Relaxed structures from a DFT study of interstitial H in amorphous In-Zn oxide (In:Zn = 2:1)

They can include metastable forms and reference structures, such as a clean host or a free molecule. Learned potentials proposed many of the starting structures, and made any amorphous part.

A periodic cell (HIn48O96Zn24, charge -1), relaxed in r2SCAN:
169
Lattice="13.0018 0 0 0 13.0018 0 0 0 13.0018" pbc="T T T"
O 4.058 3.994 0.031
O 7.407 10.059 0.005
O 4.533 11.439 0.034
O 6.837 5.19 0.115
O 6.915 0.001 0.155
In 8.953 4.757 0.172
O 4.669 7.357 0.326
Zn 2.679 2.868 0.693
Zn 12.678 3.958 0.658
In 0.695 12.039 0.889
O 7.877 2.966 1.018
O 2.237 6.152 0.98
In 5.763 3.419 1.16
Zn 0.327 6.739 1.208
Zn 6.046 6.408 1.339
O 4.34 1.695 1.398
In 2.945 8.198 1.39
O 12.335 10.431 1.436
O 9.847 12.057 1.37
Zn 10.089 10.169 1.623
In 10.777 1.028 1.915
O 4.679 9.51 1.911
In 7.803 12.271 1.919
O 12.952 0.55 2.037
O 11.644 2.93 2.036
Zn 4.513 11.437 2.067
O 9.524 5.133 2.176
O 12.97 5.213 2.229
O 4.949 5.002 2.528
O 7.069 7.512 2.504
O 1.013 8.14 2.49
O 2.919 12.364 2.64
O 2.185 3.108 2.655
In 2.837 5.218 2.737
O 10.398 8.649 2.72
O 8.741 1.103 2.792
Zn 0.346 2.415 2.931
In 8.441 3.297 3.038
O 5.999 12.311 3.051
O 3.539 7.293 3.215
In 12.368 9.243 3.153
In 3.21 1.351 3.283
O 6.386 2.921 3.31
In 11.31 4.618 3.334
In 8.971 6.96 3.352
In 5.389 8.248 3.528
O 8.483 11.267 3.772
Zn 12.816 12.774 3.891
Zn 6.067 1.17 3.98
O 11.201 0.703 4.109
O 0.298 10.949 4.101
O 7.886 5.071 4.303
In 5.871 4.7 4.426
O 9.921 3.279 4.495
In 1.89 7.851 4.466
O 2.92 9.682 4.518
In 2.391 11.665 4.538
In 9.242 0.063 4.562
O 1.476 0.702 4.63
O 12.733 3.385 4.586
O 10.558 6.058 4.699
O 2.358 5.628 4.803
O 4.411 1.582 4.916
O 8.697 8.251 4.96
In 6.528 11.394 5.012
O 12.844 8.358 5.056
O 5.632 6.784 5.157
Zn 9.355 10.006 5.181
O 5.764 9.383 5.263
O 7.245 0.446 5.37
O 4.431 11.784 5.642
In 11.31 2.277 5.754
In 1.012 4.435 5.792
O 10.952 10.959 5.833
Zn 11.48 7.198 5.94
In 9.216 4.718 5.961
In 12.949 10.288 6.139
O 5.021 4.38 6.345
In 7.161 7.997 6.272
In 3.937 9.821 6.346
O 9.743 0.965 6.381
In 4.02 6.247 6.415
O 7.907 10.659 6.399
Zn 4.571 0.519 6.535
O 2.774 7.934 6.494
O 1.572 11.601 6.566
In 1.381 0.717 6.834
O 0.02 5.978 6.8
O 1.644 2.863 6.877
O 8.008 6.135 7.017
O 12.302 0.97 7.14
O 10.9 3.928 7.084
In 7.869 1.161 7.309
O 8.026 3.389 7.337
In 10.816 12.373 7.373
O 10.627 7.668 7.581
O 0.277 9.129 7.784
O 5.978 0.352 7.929
O 3.22 0.995 7.907
In 6.464 4.862 7.918
O 2.704 5.392 7.935
In 1.232 7.322 7.874
In 3.277 3.246 8.076
O 5.238 6.88 8.232
O 7.648 8.613 8.27
O 4.59 10.124 8.292
Zn 8.028 10.696 8.288
O 8.977 12.403 8.354
In 12.038 5.058 8.47
In 8.987 6.951 8.772
O 11.573 11.083 8.819
O 5.219 3.419 8.917
Zn 12.478 1.918 9.022
In 11.597 8.879 9.027
Zn 5.424 11.773 9.042
O 0.717 0.461 9.371
O 7.942 1.75 9.446
In 9.008 3.615 9.406
O 0.111 3.657 9.51
O 2.443 8.016 9.459
In 5.979 8.762 9.543
O 10.291 5.319 9.568
O 7.636 5.356 9.629
In 3.671 6.305 9.595
O 12.711 6.828 9.639
Zn 3.139 9.811 9.609
In 5.911 1.614 9.69
Zn 9.483 0.499 9.834
O 10.69 2.017 9.804
O 6.889 10.792 9.906
In 2.707 0.609 9.988
In 0.117 11.581 10.102
O 2.925 2.808 10.171
O 10.027 8.124 10.288
O 2.261 11.376 10.305
O 4.735 0.026 10.438
O 12.972 9.454 10.638
Zn 1.376 3.897 10.944
O 4.897 5.484 10.958
O 4.49 9.31 10.961
Zn 4.508 3.575 11.143
O 2.16 5.757 11.096
In 1.143 7.619 11.145
O 6.904 7.888 11.248
Zn 6.748 5.915 11.295
In 11.091 6.351 11.32
O 8.871 12.706 11.421
O 8.897 3.384 11.53
Zn 10.891 2.766 11.638
Zn 7.412 11.493 11.686
O 5.909 2.193 11.78
In 8.725 8.576 12.007
O 2.622 0.677 12.149
O 12.315 11.857 12.051
H 1.928 1.354 12.316
In 8.172 1.595 12.414
O 11.317 4.508 12.372
In 2.635 10.938 12.351
O 9.398 6.677 12.521
In 12.182 9.593 12.545
Zn 10.455 12.271 12.453
Zn 3.602 5.843 12.555
O 12.514 7.429 12.583
O 2.015 8.925 12.643
O 10.154 9.91 12.646
In 4.854 0.505 12.677
O 1.068 3.035 12.683
In 5.519 9.22 12.79
O 10.363 1.346 12.88

A periodic cell (HIn48O96Zn24, charge -1), relaxed in HSE06:
169
Lattice="13.0018 0 0 0 13.0018 0 0 0 13.0018" pbc="T T T"
O 4.088 4.003 0.034
O 6.886 5.234 0.064
In 8.966 4.751 0.186
O 6.872 12.965 0.2
O 4.705 7.365 0.342
Zn 2.663 2.931 0.695
Zn 12.7 3.937 0.727
In 0.371 11.939 0.815
O 2.261 6.148 1.024
O 7.806 2.97 1.052
In 5.741 3.443 1.2
Zn 0.347 6.749 1.226
Zn 6.129 6.46 1.293
O 4.351 1.701 1.376
In 2.956 8.182 1.427
O 12.19 10.271 1.352
O 9.802 12.082 1.414
Zn 10.011 10.175 1.685
O 4.668 9.538 1.934
O 12.809 0.428 2.018
In 10.754 1.072 1.975
In 7.795 12.436 1.991
O 11.753 2.89 2.136
Zn 4.538 11.46 2.08
O 9.518 5.075 2.196
O 12.915 5.255 2.246
O 4.968 5.038 2.52
O 7.098 7.51 2.545
O 1.049 8.16 2.494
O 2.195 3.13 2.661
O 2.958 12.374 2.678
In 2.873 5.233 2.768
O 10.372 8.629 2.756
O 8.762 1.162 2.863
Zn 0.382 2.323 3.147
In 8.425 3.328 3.076
In 12.352 9.179 3.121
O 5.984 12.37 3.075
In 3.226 1.362 3.229
O 3.571 7.325 3.244
O 6.375 2.975 3.349
In 11.312 4.599 3.363
In 9.007 6.968 3.378
In 5.421 8.283 3.521
O 8.48 11.297 3.716
Zn 12.726 12.688 3.872
O 0.288 10.894 4.03
Zn 6.028 1.254 4.069
O 11.186 0.715 4.178
O 7.903 5.131 4.329
In 5.894 4.78 4.404
O 1.357 0.824 4.474
O 9.913 3.299 4.528
In 1.904 7.857 4.487
In 2.365 11.663 4.506
In 9.244 0.033 4.62
O 2.89 9.695 4.582
O 12.688 3.425 4.691
O 10.564 6.052 4.719
O 2.349 5.657 4.79
O 4.323 1.557 4.925
O 8.726 8.266 4.986
O 12.838 8.333 5.025
In 6.511 11.454 5.001
O 5.623 6.827 5.149
Zn 9.324 10.044 5.178
O 7.253 0.51 5.348
O 5.837 9.417 5.254
O 4.413 11.78 5.649
In 11.261 2.304 5.829
In 1.01 4.495 5.791
O 10.981 10.973 5.824
In 9.214 4.733 5.989
Zn 11.483 7.194 5.976
In 12.949 10.269 6.098
In 7.184 7.867 6.225
O 5.059 4.427 6.29
In 4.002 9.798 6.331
O 8.027 11 6.322
O 9.767 0.931 6.424
O 1.45 11.738 6.432
In 4.066 6.26 6.475
O 2.809 7.917 6.497
Zn 4.503 0.513 6.566
In 1.361 0.839 6.666
O 1.722 2.928 6.803
O 0.038 5.981 6.838
O 8.019 6.104 7.094
O 12.336 1.029 7.203
O 8.014 3.314 7.216
O 10.825 3.936 7.19
In 7.878 1.135 7.292
In 10.881 12.366 7.387
O 10.646 7.53 7.673
O 0.284 9.069 7.702
O 5.97 0.36 7.896
O 3.104 0.983 7.903
In 6.491 4.705 7.855
In 1.284 7.295 7.903
O 2.776 5.444 8.017
O 7.759 8.719 8.055
In 3.185 3.281 8.175
O 5.285 6.934 8.201
Zn 8.098 10.738 8.202
O 4.584 10.14 8.272
O 9.091 12.394 8.419
In 11.988 5.137 8.499
O 11.681 11.03 8.754
O 5.163 3.346 8.853
In 8.919 6.969 8.905
In 11.669 8.819 9.007
Zn 5.44 11.777 8.989
Zn 12.512 1.954 9.095
O 7.944 1.75 9.392
In 9.086 3.563 9.391
O 0.154 3.728 9.449
In 6.129 8.74 9.373
O 2.424 8.068 9.466
O 0.65 0.488 9.642
O 7.615 5.053 9.553
In 5.918 1.604 9.659
O 10.27 5.348 9.659
In 3.76 6.469 9.651
O 12.775 6.839 9.662
Zn 3.255 9.805 9.714
O 6.908 10.78 9.8
Zn 9.476 0.529 9.873
O 10.7 2.041 9.859
In 2.689 0.576 9.979
In 0.106 11.562 10.137
O 2.9 2.789 10.216
O 4.736 0.023 10.399
O 10.214 8.153 10.389
O 2.276 11.341 10.358
O 7.436 7.54 10.546
O 12.988 9.466 10.686
O 4.652 8.915 10.793
Zn 1.37 3.968 10.948
O 4.917 5.459 10.93
Zn 4.497 3.567 11.139
O 2.207 5.834 11.129
Zn 6.797 5.755 11.177
In 1.194 7.693 11.187
In 11.143 6.334 11.37
O 8.763 12.762 11.439
O 8.888 3.37 11.561
Zn 7.434 11.407 11.616
O 5.914 2.157 11.741
Zn 10.855 2.761 11.709
In 8.672 8.452 11.948
O 12.098 11.782 12.008
O 2.687 0.63 12.146
H 1.996 1.286 12.35
In 8.087 1.622 12.432
O 11.336 4.494 12.422
In 11.875 9.525 12.419
In 2.444 11.091 12.465
Zn 10.316 12.332 12.512
Zn 3.636 5.858 12.567
O 9.475 6.675 12.606
O 12.562 7.462 12.593
O 2.328 8.962 12.59
In 4.857 0.493 12.652
O 1.075 3.076 12.677
O 7.196 9.804 12.658
O 9.91 9.901 12.716
In 5.226 9.314 12.754
O 10.278 1.37 12.957
O 4.431 11.405 12.993

A periodic cell (In48O96Zn24), relaxed in r2SCAN:
168
Lattice="13.0018 0 0 0 13.0018 0 0 0 13.0018" pbc="T T T"
O 3.969 4.01 0.038
O 7.527 10.094 0.013
O 6.947 0.011 0.083
O 6.775 5.184 0.071
O 4.701 11.337 0.067
In 8.891 4.778 0.152
O 4.579 7.411 0.266
Zn 2.582 2.802 0.584
Zn 12.584 4.047 0.651
In 0.894 12.498 0.686
O 2.171 6.236 0.937
O 7.837 2.958 0.986
In 5.703 3.385 1.1
Zn 0.264 6.77 1.217
O 4.216 1.663 1.296
Zn 5.885 6.354 1.28
O 9.885 12.165 1.299
In 2.888 8.286 1.357
O 12.966 10.723 1.357
Zn 10.059 10.296 1.613
In 10.77 1.099 1.903
O 4.664 9.494 1.928
In 7.79 12.307 1.871
O 0.014 0.763 2.018
O 11.532 3.033 2.026
Zn 4.46 11.416 2.075
O 9.416 5.12 2.187
O 12.921 5.255 2.264
O 6.951 7.454 2.413
O 0.976 8.189 2.449
O 4.883 4.98 2.498
O 2.796 12.372 2.495
O 2.173 3.15 2.602
In 2.773 5.245 2.68
O 8.714 1.104 2.781
Zn 0.307 2.623 2.849
In 8.376 3.243 3.026
O 5.961 12.316 3.003
O 10.548 9.273 3.072
In 12.568 9.561 3.093
In 3.158 1.375 3.24
O 6.301 2.873 3.245
O 3.463 7.295 3.168
In 11.236 4.67 3.368
In 8.653 6.704 3.433
In 5.329 8.194 3.521
O 8.438 11.307 3.699
Zn 12.884 12.96 3.85
Zn 6.031 1.128 3.976
O 11.182 0.732 4.064
O 0.312 11.143 4.197
O 7.768 4.949 4.347
In 5.736 4.622 4.415
In 1.842 7.844 4.449
In 9.236 0.06 4.545
O 9.867 3.291 4.497
O 2.852 9.703 4.456
In 2.394 11.709 4.51
O 12.701 3.426 4.581
O 1.551 0.723 4.669
O 10.444 6.074 4.722
O 2.329 5.63 4.786
O 8.576 8.241 4.761
Zn 9.515 9.916 4.798
O 4.374 1.584 4.877
O 12.854 8.44 5.034
In 6.545 11.353 4.968
O 5.605 6.758 5.132
O 5.697 9.379 5.21
O 7.221 0.401 5.369
O 4.421 11.809 5.585
In 11.287 2.287 5.734
In 1.011 4.432 5.81
O 10.922 10.954 5.809
Zn 11.45 7.269 5.866
In 9.163 4.692 6.003
In 12.935 10.331 6.16
In 7.203 8.155 6.257
In 3.895 9.848 6.27
O 7.898 10.459 6.315
O 9.7 0.99 6.357
O 4.971 4.372 6.362
In 3.997 6.265 6.403
Zn 4.499 0.534 6.524
O 2.748 7.957 6.48
O 1.627 11.575 6.604
O 12.967 5.989 6.767
In 1.366 0.682 6.893
O 1.562 2.846 6.925
O 7.967 6.183 6.984
O 12.267 0.946 7.106
O 10.857 3.911 7.093
In 7.816 1.168 7.304
In 10.754 12.364 7.326
O 7.959 3.4 7.367
O 10.601 7.701 7.544
In 1.174 7.33 7.829
O 0.274 9.172 7.817
O 5.911 0.382 7.932
In 6.405 4.91 7.915
O 2.644 5.379 7.903
O 3.198 1.002 7.967
In 3.185 3.216 8.144
O 4.624 10.12 8.216
Zn 8.001 10.679 8.212
O 5.179 6.888 8.255
O 7.62 8.619 8.311
O 8.894 12.408 8.291
In 11.985 5.081 8.453
In 8.962 6.962 8.744
O 11.496 11.107 8.811
Zn 12.416 1.94 8.97
O 5.129 3.46 8.969
In 11.553 8.903 9.014
Zn 5.386 11.797 9.022
O 0.67 0.489 9.348
Zn 3.04 9.762 9.268
In 8.948 3.627 9.401
O 2.401 7.993 9.435
O 7.87 1.742 9.475
O 0.054 3.674 9.5
O 10.241 5.344 9.557
O 7.583 5.392 9.621
In 3.611 6.263 9.569
O 12.652 6.857 9.628
In 5.95 8.797 9.56
In 5.826 1.626 9.698
Zn 9.439 0.496 9.78
O 10.63 2.036 9.761
O 6.861 10.834 9.882
O 2.238 11.321 10.022
In 0.106 11.569 10.013
In 2.596 0.592 10.114
O 2.856 2.739 10.286
O 9.982 8.154 10.276
O 4.638 0.013 10.479
O 12.929 9.489 10.625
Zn 1.283 3.903 10.963
O 4.838 5.522 10.978
O 4.441 9.422 10.96
O 2.086 5.776 11.066
In 1.096 7.659 11.114
Zn 4.48 3.601 11.163
Zn 6.696 5.974 11.277
In 11.069 6.413 11.31
O 6.878 7.97 11.303
O 8.973 12.678 11.403
O 8.869 3.405 11.514
Zn 10.89 2.828 11.574
Zn 7.471 11.505 11.641
O 5.824 2.179 11.796
In 3.069 10.805 11.897
In 8.804 8.626 12.031
O 12.482 11.985 12.02
O 11.259 4.569 12.343
O 2.459 12.895 12.333
In 8.204 1.6 12.377
Zn 10.599 12.391 12.421
Zn 3.511 5.854 12.534
O 9.382 6.705 12.538
O 12.531 7.495 12.583
O 1.93 9.185 12.632
In 12.432 9.726 12.632
In 4.845 0.421 12.688
O 0.949 3.099 12.698
O 10.406 1.415 12.844
In 5.629 9.194 12.838
O 10.359 9.839 12.766
